Relaxed structures from a DFT study of interstitial O near the interface of amorphous Al2O3 on amorphous InGaZn4O7

They can include metastable forms and reference structures, such as a clean host or a free molecule. Learned potentials proposed many of the starting structures, and made any amorphous part.

A periodic cell (Al104Ga22In22O311Zn88, charge -1, net moment 1 μB), relaxed in HSE06:
547
Lattice="11 11 0 -11 11 0 0 0 25.5228" pbc="T T T"
Zn 0.711 1.434 0.114
Zn 3.322 4.411 0.147
Zn 3.606 15.307 0.078
Zn 2.448 17.81 0.127
O -2.434 7.771 0.172
Zn 0.556 12.361 0.175
O 5.545 14.844 0.157
O -2.439 18.704 0.237
Zn 5.067 8.654 0.321
Al -0.407 15.605 0.273
Al -0.377 4.641 0.355
Zn 2.17 7.044 0.429
Zn -0.503 7.944 0.433
Zn -5.909 8.83 0.379
Ga -4.424 11.564 0.404
O -5.653 15.295 0.401
O -3.928 9.788 0.544
Ga 6.643 11.474 0.485
Zn -0.443 18.834 0.468
O 6.982 9.697 0.552
In -3.46 5.872 0.667
O -7.842 8.782 0.727
O 3.192 8.868 0.78
In -3.524 16.758 0.834
O 5.944 7.201 1.363
O -5.017 7.27 1.395
Zn -2.404 13.229 1.441
Zn 8.659 13.28 1.371
O 2.997 16.584 1.44
O 2.893 5.672 1.504
O -7.077 12.783 1.546
O 3.964 12.863 1.651
O -0.498 1.563 1.765
O -0.563 12.554 1.849
O -3.198 3.953 2.047
O -0.176 4.508 2.138
O 0.838 7.651 2.117
In -3.275 8.496 2.085
In 7.723 8.451 2.11
O -4.19 12.344 2.071
O 6.892 12.332 2.089
O -3.276 14.904 2.095
O -0.245 15.521 2.093
O 0.763 18.593 2.158
Zn -6.539 6.547 2.348
In -5.374 14.137 2.271
In 5.762 14.18 2.25
Zn 4.441 6.505 2.379
Zn -8.681 8.837 2.522
Zn 1.309 16.721 2.48
Zn 1.288 5.744 2.635
O -2.41 6.602 2.562
Zn 2.379 8.928 2.627
Zn 10.681 10.883 2.691
O -2.59 17.538 2.654
Zn -0.292 10.908 2.807
Ga -7.94 11.946 2.922
O -1.484 20.349 2.947
O -1.484 9.378 2.956
O -9.335 10.663 2.95
Ga 3.057 11.99 3.018
Zn 0.335 2.784 3.143
O 1.679 10.705 3.058
Zn 0.321 13.84 3.113
O 4.849 4.872 3.333
O 4.903 15.887 3.272
In -2.064 4.828 3.619
Zn -0.536 7.73 3.564
O -7.24 7.916 3.599
O 3.791 7.918 3.631
O -4.068 9.579 3.643
O 6.947 9.59 3.636
Zn -0.504 18.735 3.634
O 2.194 2.431 3.737
O 2.178 13.486 3.75
In -2.088 15.784 3.652
O -6.637 11.004 3.808
O 4.388 11.042 3.837
Zn -4.716 11.607 3.812
Zn 6.309 11.64 3.845
O 5.586 13.546 4.334
Zn 5.295 8.925 4.444
Zn -5.76 8.953 4.415
O -5.527 13.512 4.371
O 1.927 16.482 4.401
O 1.941 5.465 4.478
In 3.42 3.843 4.643
Ga -2.381 10.013 4.596
Ga 8.647 10.021 4.584
In 3.429 14.912 4.569
O -0.789 3.39 4.685
O 10.278 11.185 4.723
O -0.781 14.398 4.691
Zn -5.231 5.722 4.808
O -0.738 11.153 4.804
Zn -5.239 16.702 4.842
O 0.92 8.39 4.884
O 0.923 19.427 4.926
O -1.043 6.31 5.013
Zn -9.93 10.388 5.003
O -1.068 17.314 5.011
Zn 2.605 7.314 5.089
Zn 2.591 18.319 5.064
Zn 1.026 10.34 5.164
O -3.414 5.019 5.276
O -3.354 11.433 5.339
O -3.43 15.98 5.316
O 7.679 11.423 5.359
O -4.661 7.369 5.558
O 6.358 7.358 5.564
In 0.366 4.826 5.748
Zn -6.776 11.491 5.684
Zn 4.243 11.465 5.722
In 0.384 15.853 5.723
O -2.08 8.627 5.771
O -2.06 19.642 5.776
Ga -2.883 6.863 5.894
Zn -1.592 12.539 5.941
Zn 9.42 12.551 5.913
Ga -2.861 17.858 5.892
O 4.63 15.642 6.049
O 4.623 4.631 6.096
O -5.951 9.749 6.18
O 5.085 9.739 6.192
O -8.631 11.197 6.187
O 2.392 11.221 6.221
In -4.58 14.206 6.186
In 6.442 14.222 6.165
In -0.266 7.946 6.606
In -0.255 18.991 6.645
O 1.784 3.562 6.672
O 1.783 14.595 6.675
O 3.241 18.71 6.84
O 3.243 7.729 6.861
Zn -4.406 10.814 6.89
Zn 6.625 10.809 6.905
Zn 1.498 1.637 7.037
O -5.668 12.456 7.008
O 5.362 12.459 7.008
Zn 1.504 12.675 7.028
O 8.186 13.464 7.138
Zn -5.698 8.129 7.205
Zn 5.32 8.129 7.231
O -2.834 13.438 7.152
O 0.549 6.159 7.423
Zn -8.244 9.582 7.431
O 0.549 17.173 7.41
O 0.738 9.438 7.548
Zn 2.752 9.586 7.465
O -0.318 1.445 7.6
O -0.309 12.472 7.61
O -2.27 6.917 7.722
O -2.27 17.919 7.727
O 0.775 20.37 7.695
Zn 4.672 16.136 7.936
Zn 4.677 5.117 7.977
Zn 2.313 6.789 8.246
O -4.755 15.04 8.199
O 6.242 15.054 8.168
Zn 2.304 17.813 8.248
O -4.247 9.675 8.441
Zn -1.304 2.853 8.547
Ga 1.961 3.823 8.524
O -5.401 6.766 8.528
O 5.599 6.757 8.542
O 6.755 9.658 8.451
Ga 1.964 14.844 8.524
Zn -6.775 12.177 8.579
Zn 4.233 12.192 8.572
Zn -1.307 13.863 8.551
Zn 0.036 10.835 8.659
Zn 0.037 21.832 8.678
Zn -3.7 5.636 8.823
Zn -4.011 13.369 8.811
Zn 6.991 13.386 8.795
Zn -3.694 16.63 8.823
O -7.176 10.297 8.918
O 3.833 10.309 8.929
O -8.458 13.108 8.895
O 2.554 13.128 8.896
Zn -0.759 5.724 8.961
Zn -0.751 16.727 8.952
O 3.102 5.114 9.114
In -2.692 8.53 9.116
In 8.316 8.521 9.131
O 3.118 16.125 9.102
O -2.222 4.474 9.342
O -2.214 15.476 9.348
O 0.385 4.002 9.418
O 0.395 15.021 9.428
O -1.503 10.126 9.704
O 9.487 10.128 9.715
O 2.384 7.724 9.877
O -5.325 12.41 9.934
O 5.685 12.419 9.927
O 2.418 18.694 9.908
Zn 5.696 10.25 10.095
Zn -5.301 10.253 10.095
O 8.556 13.048 10.084
O -2.443 13.051 10.087
O -0.529 7.111 10.284
O -9.834 10.975 10.29
O 1.174 10.969 10.267
O -0.529 18.111 10.284
O -3.461 7.109 10.405
Zn -5.48 7.288 10.39
Zn 5.531 7.278 10.405
O -3.458 18.101 10.416
In -8.157 9.611 10.684
In 2.849 9.615 10.696
Ga -2.433 11.378 10.828
Ga 8.552 11.377 10.832
In -8.851 12.692 10.99
In 2.15 12.697 10.98
Ga -2.576 3.685 11.109
Ga 1.107 7.257 11.078
Ga -2.58 14.684 11.116
Ga 1.105 18.257 11.079
Zn 3.474 5.104 11.234
O 4.764 8.845 11.247
O -6.232 8.856 11.243
Zn 3.475 16.116 11.216
Zn 0.405 4.402 11.384
Zn -0.217 9.969 11.403
O -3.829 10.407 11.38
O 7.159 10.404 11.39
Ga -5.6 13.472 11.401
Ga 5.406 13.476 11.395
O -4.397 14.892 11.374
O 6.608 14.896 11.361
Zn 0.404 15.407 11.391
Zn -0.227 20.965 11.409
O -7.301 14.181 11.486
O 3.707 14.189 11.497
Zn -2.013 6.968 11.719
Zn -2.009 17.956 11.726
O -1.401 4.936 11.846
O -7.51 11.313 11.817
O 3.489 11.321 11.82
O -6.05 6.152 11.943
O -1.406 15.934 11.857
O 4.949 6.141 11.951
O 1.203 8.813 12.046
O 1.196 19.813 12.045
O 1.714 5.761 12.064
O 1.713 16.766 12.07
O 0.724 2.659 12.157
O -1.202 11.434 12.171
O 9.779 11.423 12.183
O 0.734 13.663 12.156
O -1.59 8.661 12.651
O -1.594 19.648 12.658
Zn -4.526 5.309 12.777
Zn -4.531 16.297 12.8
O -2.528 2.649 12.904
O -2.54 13.635 12.901
Zn -6.264 7.863 12.978
Zn 4.734 7.851 12.984
Zn -3.252 9.595 13.029
Zn 7.746 9.58 13.033
Ga -0.808 1.97 13.12
O -5.376 12.639 13.142
O 5.637 12.637 13.136
Ga -0.808 12.983 13.125
Al -6.887 11.54 13.419
Al 4.122 11.539 13.421
O -2.993 6.25 13.61
O -3.001 17.239 13.631
Zn 0.024 8.58 13.695
Zn 0.026 19.583 13.699
Zn -1.326 5.293 13.798
Zn -1.329 16.296 13.811
O 3.016 7.536 13.894
O 3.017 18.553 13.893
Al 2.018 6.071 14.047
Al 2.02 17.085 14.033
O -4.65 8.343 14.103
O 6.336 8.319 14.117
Ga -3.883 13.416 14.129
Ga 7.122 13.427 14.122
Zn 1.573 13.704 14.144
Zn -6.686 14.243 14.116
Zn 4.32 14.259 14.079
Zn 1.56 2.712 14.156
O 0.24 6.679 14.246
O 2.744 15.445 14.23
O 2.744 4.435 14.252
O -6.768 10.002 14.349
O 4.228 9.993 14.343
O -7.828 12.667 14.276
O 3.193 12.672 14.282
O 6.196 15.075 14.334
O 0.233 17.68 14.25
O 0.186 1.266 14.437
O -0.425 3.765 14.402
O 0.202 12.255 14.419
O -0.454 14.742 14.392
O -4.817 15.062 14.36
O 7.221 10.619 14.627
O -3.78 10.656 14.617
O 1.241 9.632 14.835
O 1.241 20.644 14.834
Al -3.422 7.33 14.969
Al -8.142 8.94 14.958
Al 2.858 8.927 14.953
Al -3.435 18.318 14.991
Al -5.203 9.78 15.258
Al 5.787 9.758 15.266
Al -10.626 11.013 15.564
Al 0.374 11.006 15.552
O -1.954 7.846 15.84
O -3.207 12.894 15.786
O 7.794 12.878 15.777
O -1.979 18.849 15.87
O 4.356 5.685 16.039
O 1.833 6.006 16.005
O -1.28 10.436 15.965
O 9.726 10.435 15.978
Al -2.869 11.191 15.995
Al 8.126 11.171 15.998
O 4.362 16.709 15.994
O 1.848 17.026 15.99
Al -0.218 3.794 16.12
Al 0.206 6.719 16.068
Al -0.232 14.776 16.11
Al 2.982 15.451 16.132
Al -5.101 15.762 16.08
Al 5.905 15.788 16.05
Al 0.214 17.715 16.076
Al 2.968 4.436 16.17
O -4.169 6.385 16.227
O -6.412 14.232 16.192
O 1.509 14.268 16.243
O 4.612 14.251 16.159
O 1.507 3.256 16.282
O -4.159 17.354 16.253
O -0.886 5.436 16.594
O 3.179 8.427 16.598
O -7.823 8.454 16.61
O -5.664 11.176 16.572
O 5.349 11.163 16.556
O -0.892 16.426 16.579
O -4.633 8.912 16.695
O 6.317 8.873 16.711
O -3.595 4.164 16.959
Al -1.259 8.976 16.967
O 0.936 11.533 17.046
O -3.611 15.139 16.994
Al -1.26 19.975 16.983
O 0.34 8.2 17.076
O -10.058 11.532 17.06
Al 4.866 12.786 17.113
O 0.341 19.203 17.078
O -1.147 2.888 17.233
Al -6.16 12.78 17.162
O -1.136 13.86 17.235
Al 3.513 6.487 17.43
Al 3.51 17.514 17.388
Al -2.448 5.373 17.532
Al 1.644 12.997 17.502
Al 7.971 13.552 17.518
Al -2.466 16.371 17.521
Al 1.631 1.995 17.554
Al -3.035 13.532 17.555
O -3.258 11.024 17.738
O 7.74 10.957 17.733
Al 6.421 7.445 17.817
Al -4.561 7.469 17.784
Al 1.93 8.669 17.846
O 3.305 12.525 17.919
O 3.093 15.747 17.903
Al 1.925 19.691 17.868
O 3.064 4.728 17.956
Al 6.076 10.228 17.984
Al -4.911 10.251 17.981
O -7.712 12.527 17.996
O 6.193 13.335 18.21
O -4.841 13.336 18.266
O -5.97 6.586 18.418
O 5.025 6.549 18.46
O -3.209 6.602 18.562
O 2.428 7.21 18.635
O -3.232 17.568 18.588
O 2.406 18.201 18.609
O -1.51 9.438 18.665
O -1.487 20.427 18.688
O 1.082 2.939 18.938
O -8.796 10.066 18.91
O 2.226 10.053 18.854
O 1.127 13.942 18.888
Al -0.808 3.068 19.089
O -1.837 4.567 19.079
O -4.963 8.824 19.073
O 6.005 8.808 19.095
O -2.191 12.901 19.096
O 8.807 12.873 19.059
Al -0.769 14.071 19.087
O -1.816 15.559 19.056
Al 8.939 11.118 19.241
O -5.915 11.108 19.337
Al -2.05 11.143 19.254
O 5.093 11.123 19.319
Al -7.673 11.354 19.336
Al 3.336 11.363 19.258
Al 2.559 15.173 19.442
Al 2.498 4.193 19.513
Al 5.748 14.081 19.735
Al -5.303 14.07 19.789
O -4.521 4.676 20.026
Al -5.763 5.928 20.047
Al -0.976 8.504 20.048
O 3.954 14.084 20.047
O 1.125 5.317 20.064
Al -2.807 5.625 20.142
Al 5.199 5.913 20.097
O 0.75 8.432 20.148
O -7.109 14.082 20.141
O -4.557 15.655 20.102
O 1.21 16.254 20.072
Al -2.773 16.583 20.142
Al -0.966 19.496 20.081
O 0.759 19.415 20.211
Al 2.038 6.973 20.342
O 10.692 11.244 20.301
O -0.331 11.258 20.27
Al 2.088 17.929 20.324
O -1.623 6.981 20.442
Al 1.182 10.171 20.432
O -1.64 17.975 20.44
Al -9.796 10.152 20.518
O 3.57 5.566 20.642
Al -5.908 8.615 20.55
Al 5.064 8.632 20.581
O -3.247 10.816 20.562
O 7.76 10.813 20.562
O 3.635 16.559 20.607
O 2.45 11.446 20.796
O -0.515 3.041 20.927
O -7.629 8.295 20.918
Al -4.901 11.316 20.868
O -8.493 11.405 20.928
Al 6.105 11.354 20.861
O -0.407 14.027 20.9
O 3.346 8.314 20.988
O -5.07 7.139 21.158
O 5.875 7.14 21.205
O -5.211 13.005 21.204
O 5.87 13.06 21.158
Al 0.52 4.381 21.395
Al 0.7 15.281 21.415
O -1.473 9.183 21.617
Al -0.279 1.447 21.669
O -5.683 9.954 21.658
O 5.309 9.986 21.653
Al -0.286 12.452 21.676
O -1.522 20.141 21.651
Al 4.141 13.675 21.849
Al -6.862 13.581 21.893
O 2.119 3.78 22.026
O -2.61 5.549 22.005
O 2.387 14.679 22.04
O -2.486 16.455 21.984
O 1.845 6.656 22.138
O 1.931 17.61 22.109
Al -1.936 7.298 22.163
Al -2.584 10.477 22.226
Al 8.415 10.481 22.23
Al -1.912 18.232 22.174
O -10.085 10.09 22.445
O 0.958 10.092 22.366
Al 3.243 5.317 22.511
O -1.803 12.133 22.498
O 9.228 12.104 22.531
Al 3.387 16.326 22.502
Al 2.325 11.364 22.594
Al -7.966 8.033 22.69
Al 3.009 8.052 22.759
Al -8.713 11.328 22.783
O 3.946 12.155 22.792
O 4.79 15.079 22.797
O 0.995 1.677 22.93
O 1.03 12.654 22.923
O -6.44 15.03 22.856
O -0.222 4.815 22.958
O -3.313 7.92 23
O -4.163 11.257 23.046
O 6.838 11.314 22.991
O -7.123 12.209 23.033
O 0.227 15.686 23.031
O -6.713 6.827 23.116
Al 5.98 7.123 23.072
Al -4.957 7.184 23.072
O 7.694 7.698 23.118
O 4.222 6.779 23.182
O -0.535 7.5 23.247
O -0.508 18.44 23.226
Al -2.054 4.607 23.351
Al -0.364 9.31 23.361
O -7.689 9.74 23.4
Al -5.898 10.384 23.409
Al 5.064 10.574 23.363
O -3.665 14.276 23.413
O 7.591 14.372 23.4
Al -0.39 20.252 23.414
O 3.277 9.831 23.479
Al 7.898 12.651 23.54
Al -2.846 15.816 23.531
Al -3.11 12.632 23.574
Al 0.877 17.312 23.603
Al 0.83 6.379 23.664
Al 1.499 3.346 23.751
Al 1.553 14.394 23.77
O -1.998 9.937 23.872
O 8.936 9.872 23.887
O 5.797 8.8 24.044
Al 6.075 15.195 23.998
O -4.423 16.598 24.041
O 2.207 5.12 24.078
O -5.18 8.773 24.085
Al -5.225 14.914 24.144
O 2.467 16.154 24.128
O 1.951 18.845 24.143
O -4.428 5.852 24.21
O 1.963 7.865 24.226
Al -3.276 8.899 24.546
Al 7.708 8.796 24.57
O 2.935 13.737 24.75
O 2.749 2.794 24.894
Al -8.881 9.508 24.933
Al 2.126 9.578 24.983
O -5.552 13.329 25.004
O 0.227 3.216 25.066
O -1.966 4.82 25.124
O 0.311 9.528 25.072
O -8.802 11.32 25.086
O 5.039 11.385 25.072
O -2.049 15.807 25.122
O 0.298 20.452 25.112
O -6.052 10.99 25.158
Al -7.226 12.408 25.23
O 0.371 14.179 25.169
O -2.886 12.405 25.279
O 8.01 12.448 25.258
O 0.319 6.189 25.435
O 0.386 17.119 25.396
O 2.164 11.32 25.468
Al 3.604 12.353 25.505
